Relaxed point defects in Sr2SiGeP4 (I-4)

Each is one defect in a periodic cell, named by the atoms that it adds and removes. Nearby atoms may have rearranged, and its site needn't be the most stable one. Unless it was free, the lattice is the bulk crystal's, which may come from another functional.

One P vacancy (Ge6P23Si6Sr12, charge +3), relaxed in r2SCAN:
47
Lattice="-6.9086 0 7.9159 -6.9086 0 -7.9159 -3.4543 -10.3629 -3.958" pbc="T T T"
P -12.042 -9.24 -8.985
P -8.464 -4.568 -8.687
Si -10.4 -10.33 -7.961
Sr -6.875 -6.903 -7.482
P -9.259 -8.697 -6.978
Sr -13.823 -10.349 -6.377
Ge -10.399 -6.952 -5.925
Sr -6.981 -3.495 -5.885
Sr -6.923 -10.337 -5.727
P -5.376 -0.976 -5.284
P -12.307 -8.069 -4.971
P -5.219 -8.042 -4.882
P -8.644 -5.84 -4.891
Si -13.643 -6.553 -4.185
Sr -10.281 -3.383 -4.006
Sr -3.561 -3.366 -3.974
Si -6.935 -6.943 -3.941
P -12.606 -5.036 -3.082
P -8.09 -8.624 -3.036
P -5.801 -5.273 -2.992
P -7.953 -1.689 -2.985
Sr -10.396 -6.873 -1.962
Ge -6.889 -3.503 -1.959
Ge -13.777 -3.347 -1.95
Sr -3.407 -6.791 -1.816
P -5.049 -2.403 -1.081
P -11.888 -2.262 -1.112
P -12.176 -9.186 -0.942
P -8.654 -4.588 -0.909
Sr -6.897 -6.929 -0.228
Sr -6.949 -0.092 -0.073
Si -10.416 -10.32 -0.019
Si -10.364 -3.467 -0.017
Si -3.397 -3.5 -0.019
P -9.284 -8.605 0.913
P -4.56 -5.218 0.868
P -11.471 -5.077 1.034
P -2.356 -1.789 0.986
P -9.153 -1.927 1.067
Ge -3.5 -0.007 1.933
Ge -10.406 -6.906 2.006
Sr -6.859 -3.567 2.082
Ge -10.194 -0.315 2.186
P -5.289 -1.096 2.97
P -8.772 -5.918 3.38
P -8.065 -1.615 4.983
Sr -6.932 -0.096 7.829

One P vacancy (Ge6P23Si6Sr12, charge +1), relaxed in r2SCAN:
47
Lattice="-6.9086 0 7.9159 -6.9086 0 -7.9159 -3.4543 -10.3629 -3.958" pbc="T T T"
P -12.028 -9.273 -9.014
P -8.474 -4.572 -8.671
Sr -6.909 -0.074 -7.837
Sr -6.835 -6.916 -7.576
P -9.306 -8.628 -7.104
Sr -6.979 -10.35 -6.121
Ge -10.385 -6.909 -5.955
Sr -6.897 -3.463 -5.838
P -12.236 -8.062 -4.988
P -5.242 -1.053 -4.993
P -5.279 -8.099 -4.946
P -8.614 -5.816 -4.916
Si -13.667 -6.67 -4.102
Sr -10.301 -3.381 -4.055
Si -6.932 -6.946 -3.953
Si -6.951 -0.035 -4.012
P -12.616 -5.09 -3.069
P -8.095 -8.603 -3.022
P -5.779 -5.263 -3.015
P -8.005 -1.689 -2.911
Ge -13.959 -10.244 -2.355
Sr -10.395 -0.018 -2.195
Sr -10.371 -6.863 -1.877
Ge -6.865 -3.493 -1.943
Ge -13.771 -3.378 -1.93
Sr -3.398 -6.775 -1.799
P -12.158 -9.208 -1.1
P -5.025 -2.363 -1.086
P -11.921 -2.311 -1.024
P -8.575 -4.602 -0.818
Sr -6.882 -6.994 -0.178
Si -10.476 -10.314 -0.053
Si -3.397 -3.477 -0.013
Si -10.283 -3.439 0.031
Sr -6.978 -0.117 0.084
P -9.286 -8.662 0.941
P -4.586 -5.163 0.891
P -11.433 -5.115 0.983
P -2.351 -1.825 1.055
P -9.26 -1.862 1.204
Ge -3.516 -0.012 1.928
Ge -10.417 -6.95 2.013
Sr -6.953 -3.567 2.108
P -5.299 -1.098 2.986
P -8.778 -5.955 3.39
Sr -10.42 -3.333 3.875
P -8.041 -1.653 4.979

One P vacancy (Ge6P23Si6Sr12, charge -1), loosely relaxed in r2SCAN:
47
Lattice="-6.9086 0 7.9159 -6.9086 0 -7.9159 -3.4543 -10.3629 -3.958" pbc="T T T"
P -12.09 -9.229 -8.943
P -8.517 -4.544 -8.858
Si -10.405 -10.359 -7.96
Sr -6.904 -6.957 -7.902
Sr -6.994 -0.12 -7.873
P -9.333 -8.536 -7.235
P -9.275 -1.915 -6.645
Sr -7.081 -10.258 -6.148
Ge -10.467 -6.938 -5.972
Sr -6.731 -3.563 -6.03
Sr -13.816 -10.269 -5.947
P -8.644 -5.783 -5.029
P -5.291 -8.051 -4.926
P -5.256 -1.122 -4.939
P -12.187 -8 -4.727
Si -6.992 -6.9 -4.008
Sr -10.139 -3.305 -3.811
Si -13.872 -6.812 -3.558
P -12.646 -4.889 -3.386
P -5.785 -5.135 -3.261
P -8.105 -8.591 -3.018
P -7.927 -1.492 -2.655
Sr -10.526 -6.829 -2.146
Sr -3.414 -6.803 -2.018
Ge -13.673 -3.361 -1.984
Ge -6.798 -3.445 -2.001
P -12.138 -9.274 -1.108
P -8.594 -4.615 -1.066
P -5.026 -2.326 -0.956
P -11.874 -2.301 -0.912
Si -10.482 -10.322 0.033
Si -10.224 -3.527 0.036
Si -3.363 -3.497 0.02
Sr -7.048 -6.993 0.067
Sr -7.063 -0.123 0.27
P -4.561 -5.308 0.62
P -11.418 -5.317 0.667
P -9.318 -8.756 1.127
P -9.226 -2.097 1.411
Ge -10.472 -0.07 1.557
Sr -6.717 -3.617 1.906
Ge -10.403 -6.91 2.014
Ge -3.55 -0.008 2
P -8.611 -5.811 3.025
P -5.302 -1.119 3.072
Sr -10.207 -3.357 4.07
P -8.026 -1.517 5.247

One P vacancy (Ge6P23Si6Sr12, atomic moments summing to 0.4 μB), relaxed in r2SCAN:
47
Lattice="-6.9086 0 7.9159 -6.9086 0 -7.9159 -3.4543 -10.3629 -3.958" pbc="T T T"
P -12.068 -9.256 -8.972
P -8.525 -4.567 -8.845
Sr -6.886 -6.945 -7.78
Sr -6.996 -0.128 -7.833
P -9.313 -8.556 -7.244
P -9.273 -1.922 -6.663
Sr -7.088 -10.268 -6.069
Sr -13.844 -10.29 -5.978
Ge -10.42 -6.929 -6.006
Sr -6.736 -3.544 -6.001
P -8.622 -5.789 -5.029
P -5.267 -8.059 -4.911
P -5.254 -1.124 -4.916
P -12.161 -8.021 -4.811
Si -6.975 -6.908 -4.005
Si -6.951 -0.009 -3.992
Si -13.775 -6.74 -3.857
Sr -10.128 -3.313 -3.827
Sr -3.339 -3.313 -3.824
P -12.62 -4.926 -3.293
P -5.791 -5.152 -3.211
P -8.096 -8.609 -3.039
P -7.942 -1.5 -2.655
Sr -10.494 -6.855 -2.096
Sr -3.449 -6.801 -2.003
Ge -13.714 -3.355 -1.963
Ge -6.814 -3.444 -1.983
P -12.146 -9.266 -1.101
P -8.612 -4.603 -1.047
P -11.903 -2.306 -0.916
P -5.04 -2.34 -0.941
Sr -7.002 -6.999 -0.105
Si -10.475 -10.311 0.029
Si -10.241 -3.508 0.035
Si -3.372 -3.508 0.022
Sr -7.064 -0.145 0.269
P -11.425 -5.284 0.697
P -4.573 -5.298 0.658
P -9.29 -8.707 1.043
P -9.24 -2.063 1.389
Ge -10.487 -0.045 1.615
Ge -10.417 -6.927 1.978
Sr -6.743 -3.619 1.961
Ge -3.544 -0.024 1.992
P -8.687 -5.803 3.076
P -5.3 -1.12 3.077
P -8.029 -1.508 5.235

One P vacancy (Ge6P23Si6Sr12, charge +2, atomic moments summing to 0.5 μB), loosely relaxed in r2SCAN:
47
Lattice="-6.9086 0 7.9159 -6.9086 0 -7.9159 -3.4543 -10.3629 -3.958" pbc="T T T"
P -12.046 -9.253 -9.021
P -8.46 -4.568 -8.685
Si -10.424 -10.347 -7.957
Sr -6.961 -0.102 -7.847
Sr -6.832 -6.919 -7.566
P -9.282 -8.629 -7.104
Sr -13.864 -10.335 -6.299
Ge -10.387 -6.933 -5.957
Sr -6.987 -10.335 -5.924
Sr -6.918 -3.509 -5.884
P -12.258 -8.069 -4.971
P -5.317 -1.079 -5.018
P -5.237 -8.081 -4.94
P -8.627 -5.832 -4.919
Si -13.624 -6.576 -4.171
Si -6.928 -6.954 -3.979
Sr -10.237 -3.378 -3.952
Sr -3.496 -3.333 -3.985
P -8.09 -8.64 -3.086
P -12.598 -5.036 -3.075
P -5.794 -5.263 -3.031
P -7.974 -1.637 -2.861
Sr -10.388 -6.894 -1.959
Ge -6.866 -3.493 -1.956
Ge -13.758 -3.338 -1.921
Sr -3.407 -6.764 -1.804
P -12.157 -9.207 -1.05
P -5.047 -2.386 -1.039
P -11.904 -2.258 -1.014
P -8.642 -4.594 -0.936
Sr -6.892 -6.939 -0.273
Si -10.448 -10.322 -0.035
Si -10.307 -3.456 0.016
Si -3.39 -3.5 -0.006
Sr -7.006 -0.135 0.065
P -9.284 -8.6 0.855
P -4.573 -5.21 0.854
P -11.443 -5.113 0.978
P -2.36 -1.836 1.065
P -9.212 -1.951 1.235
Ge -10.389 -0.074 1.832
Ge -3.52 -0.021 1.921
Ge -10.403 -6.929 1.987
Sr -6.856 -3.569 2.091
P -5.282 -1.108 3.006
P -8.762 -5.95 3.38
P -8.047 -1.606 5.024

One P vacancy (Ge6P23Si6Sr12, charge +2, atomic moments summing to 0.4 μB), relaxed in HSE06:
47
Lattice="-6.9086 0 7.9159 -6.9086 0 -7.9159 -3.4543 -10.3629 -3.958" pbc="T T T"
P -12.043 -9.256 -9.022
P -8.471 -4.559 -8.698
Si -10.422 -10.349 -7.953
Sr -6.975 -0.112 -7.856
Sr -6.84 -6.919 -7.573
P -9.283 -8.625 -7.106
Sr -13.867 -10.344 -6.283
Ge -10.387 -6.932 -5.961
Sr -6.993 -10.326 -5.919
Sr -6.909 -3.516 -5.89
P -12.256 -8.062 -4.979
P -5.317 -1.079 -5.022
P -5.227 -8.068 -4.937
P -8.622 -5.838 -4.922
Si -13.625 -6.559 -4.195
Si -6.923 -6.951 -3.972
Sr -10.238 -3.375 -3.954
Sr -3.494 -3.322 -3.976
P -8.087 -8.642 -3.087
P -12.598 -5.033 -3.083
P -5.786 -5.258 -3.03
P -7.975 -1.635 -2.858
Sr -10.391 -6.901 -1.961
Ge -6.868 -3.492 -1.961
Ge -13.764 -3.34 -1.935
Sr -3.414 -6.765 -1.803
P -12.156 -9.225 -1.054
P -5.048 -2.387 -1.042
P -11.912 -2.277 -1.007
P -8.642 -4.587 -0.934
Sr -6.895 -6.94 -0.264
Si -10.448 -10.324 -0.028
Si -10.312 -3.464 0.029
Si -3.397 -3.499 0.003
Sr -7.009 -0.123 0.064
P -4.578 -5.218 0.846
P -9.277 -8.607 0.853
P -11.444 -5.131 0.978
P -2.362 -1.837 1.078
P -9.206 -1.955 1.232
Ge -10.387 -0.094 1.841
Ge -3.52 -0.018 1.928
Ge -10.383 -6.932 1.986
Sr -6.846 -3.564 2.086
P -5.28 -1.102 3.008
P -8.76 -5.923 3.381
P -8.052 -1.6 5.033

One P vacancy (Ge6P23Si6Sr12, charge +1), relaxed in HSE06:
47
Lattice="-6.9086 0 7.9159 -6.9086 0 -7.9159 -3.4543 -10.3629 -3.958" pbc="T T T"
P -12.029 -9.273 -9.008
P -8.486 -4.567 -8.681
Sr -6.919 -0.082 -7.839
Sr -6.836 -6.92 -7.579
P -9.309 -8.624 -7.112
Sr -6.983 -10.347 -6.098
Ge -10.382 -6.909 -5.957
Sr -6.892 -3.469 -5.842
P -12.233 -8.06 -4.993
P -5.239 -1.046 -4.998
P -5.263 -8.088 -4.944
P -8.611 -5.819 -4.92
Si -13.656 -6.639 -4.141
Si -6.928 -6.946 -3.955
Sr -10.299 -3.374 -4.042
Sr -3.516 -3.321 -4.029
Si -6.95 -0.038 -4.01
P -12.616 -5.084 -3.068
P -8.089 -8.609 -3.028
P -5.78 -5.259 -3.018
P -8.002 -1.684 -2.899
Ge -13.965 -10.247 -2.382
Sr -10.398 -0.027 -2.171
Sr -10.378 -6.884 -1.885
Ge -6.867 -3.495 -1.946
Ge -13.781 -3.376 -1.939
Sr -3.421 -6.768 -1.794
P -12.161 -9.229 -1.112
P -5.031 -2.367 -1.077
P -11.929 -2.33 -1.012
P -8.582 -4.6 -0.828
Sr -6.883 -6.991 -0.175
Si -10.476 -10.318 -0.053
Si -3.402 -3.476 -0.001
Si -10.283 -3.443 0.045
Sr -6.978 -0.108 0.096
P -9.28 -8.672 0.939
P -4.588 -5.171 0.889
P -11.43 -5.13 0.981
P -2.349 -1.823 1.065
P -9.259 -1.867 1.217
Ge -3.512 -0.011 1.933
Ge -10.399 -6.953 2.006
Sr -6.938 -3.556 2.099
P -5.294 -1.094 2.988
P -8.772 -5.935 3.387
P -8.048 -1.651 4.973

One P vacancy (Ge6P23Si6Sr12, atomic moments summing to 0.4 μB), relaxed in HSE06:
47
Lattice="-6.9086 0 7.9159 -6.9086 0 -7.9159 -3.4543 -10.3629 -3.958" pbc="T T T"
P -12.053 -9.263 -8.984
P -8.524 -4.56 -8.848
Sr -6.887 -6.941 -7.78
Sr -7.007 -0.13 -7.834
P -9.308 -8.559 -7.241
Sr -7.082 -10.273 -6.057
Sr -13.85 -10.294 -5.956
Ge -10.418 -6.931 -6.008
Sr -6.741 -3.559 -5.991
P -8.622 -5.796 -5.027
P -5.254 -8.055 -4.914
P -5.252 -1.117 -4.924
P -12.163 -8.005 -4.813
Si -6.969 -6.913 -4.008
Si -6.947 -0.013 -3.986
Si -13.778 -6.737 -3.851
Sr -10.136 -3.307 -3.838
Sr -3.348 -3.301 -3.827
P -12.62 -4.93 -3.283
P -5.795 -5.159 -3.196
P -8.089 -8.614 -3.044
P -7.947 -1.508 -2.659
Sr -10.493 -6.876 -2.088
Sr -3.455 -6.795 -1.991
Ge -13.711 -3.353 -1.963
Ge -6.821 -3.447 -1.979
P -12.151 -9.278 -1.11
P -8.62 -4.605 -1.052
P -11.903 -2.313 -0.908
P -5.043 -2.342 -0.947
Sr -6.992 -6.994 -0.134
Si -10.475 -10.311 0.022
Si -10.239 -3.507 0.046
Si -3.373 -3.504 0.019
Sr -7.065 -0.127 0.264
P -11.423 -5.286 0.703
P -4.569 -5.293 0.664
P -9.285 -8.703 1.028
P -2.367 -1.914 1.246
P -9.244 -2.051 1.396
Ge -10.498 -0.037 1.596
Ge -10.404 -6.928 1.977
Sr -6.75 -3.63 1.973
Ge -3.539 -0.022 1.99
P -8.691 -5.799 3.098
P -5.298 -1.114 3.069
P -8.025 -1.512 5.227

One P vacancy (Ge6P23Si6Sr12, charge -1), relaxed in HSE06:
47
Lattice="-6.9086 0 7.9159 -6.9086 0 -7.9159 -3.4543 -10.3629 -3.958" pbc="T T T"
P -12.071 -9.238 -8.95
P -8.517 -4.536 -8.865
Sr -7 -0.125 -7.874
P -9.328 -8.543 -7.221
P -9.275 -1.904 -6.656
Sr -7.073 -10.27 -6.128
Ge -10.468 -6.939 -5.971
Sr -6.733 -3.576 -6.022
Sr -13.82 -10.276 -5.914
P -8.644 -5.791 -5.028
P -5.276 -8.047 -4.922
P -5.251 -1.116 -4.941
P -12.193 -7.98 -4.722
Si -6.986 -6.903 -4.009
Si -6.943 -0.003 -3.991
Sr -10.153 -3.298 -3.82
Si -13.885 -6.819 -3.539
P -12.65 -4.901 -3.38
P -5.786 -5.138 -3.252
P -8.099 -8.59 -3.015
P -7.935 -1.501 -2.658
Sr -10.534 -6.843 -2.147
Sr -3.418 -6.802 -2.014
Ge -13.67 -3.365 -1.989
Ge -6.804 -3.448 -2.001
P -12.142 -9.289 -1.12
P -8.604 -4.614 -1.076
P -5.033 -2.329 -0.959
P -11.879 -2.308 -0.906
Si -10.48 -10.321 0.028
Sr -13.813 -6.951 -0.003
Sr -7.042 -6.986 0.047
Si -10.222 -3.523 0.041
Si -3.365 -3.49 0.013
Sr -7.065 -0.106 0.266
P -4.554 -5.302 0.623
P -11.414 -5.317 0.665
P -9.316 -8.754 1.125
P -9.23 -2.081 1.411
Ge -10.485 -0.062 1.543
Sr -6.722 -3.623 1.925
Ge -10.396 -6.907 2.012
Ge -3.541 -0.002 2.001
P -8.605 -5.815 3.027
P -5.299 -1.109 3.063
Sr -10.211 -3.344 4.061
P -8.018 -1.523 5.236

One P vacancy (Ge6P23Si6Sr12, charge +3), relaxed in HSE06:
47
Lattice="-6.9086 0 7.9159 -6.9086 0 -7.9159 -3.4543 -10.3629 -3.958" pbc="T T T"
P -12.038 -9.246 -8.988
P -8.475 -4.559 -8.693
Si -10.394 -10.328 -7.958
Sr -6.878 -6.895 -7.483
P -9.261 -8.687 -6.975
Sr -13.82 -10.36 -6.374
Ge -10.401 -6.943 -5.928
Sr -6.978 -3.501 -5.882
Sr -6.927 -10.334 -5.729
P -5.37 -0.986 -5.276
P -12.298 -8.064 -4.982
P -5.213 -8.032 -4.888
P -8.641 -5.844 -4.891
Si -13.633 -6.533 -4.212
Sr -10.284 -3.382 -4.002
Sr -3.557 -3.375 -3.958
Si -6.933 -6.944 -3.938
P -12.607 -5.029 -3.084
P -8.09 -8.625 -3.038
P -5.798 -5.27 -2.993
P -7.951 -1.69 -2.993
Sr -10.394 -6.874 -1.961
Ge -6.89 -3.502 -1.968
Ge -13.786 -3.344 -1.961
Sr -3.426 -6.778 -1.797
P -5.052 -2.404 -1.085
P -11.896 -2.276 -1.109
P -12.174 -9.181 -0.939
P -8.651 -4.583 -0.909
Sr -6.9 -6.933 -0.228
Sr -6.945 -0.087 -0.071
Si -10.419 -10.325 -0.023
Si -10.366 -3.475 -0.01
Si -3.405 -3.498 -0.011
P -9.282 -8.616 0.907
P -4.572 -5.215 0.869
P -11.469 -5.088 1.041
P -2.359 -1.789 0.992
P -9.149 -1.931 1.063
Ge -3.5 -0.005 1.932
Ge -10.389 -6.91 2.001
Sr -6.859 -3.556 2.079
Ge -10.179 -0.342 2.219
P -5.285 -1.093 2.968
P -8.766 -5.905 3.382
P -8.076 -1.612 4.975
Sr -6.955 -0.115 7.82
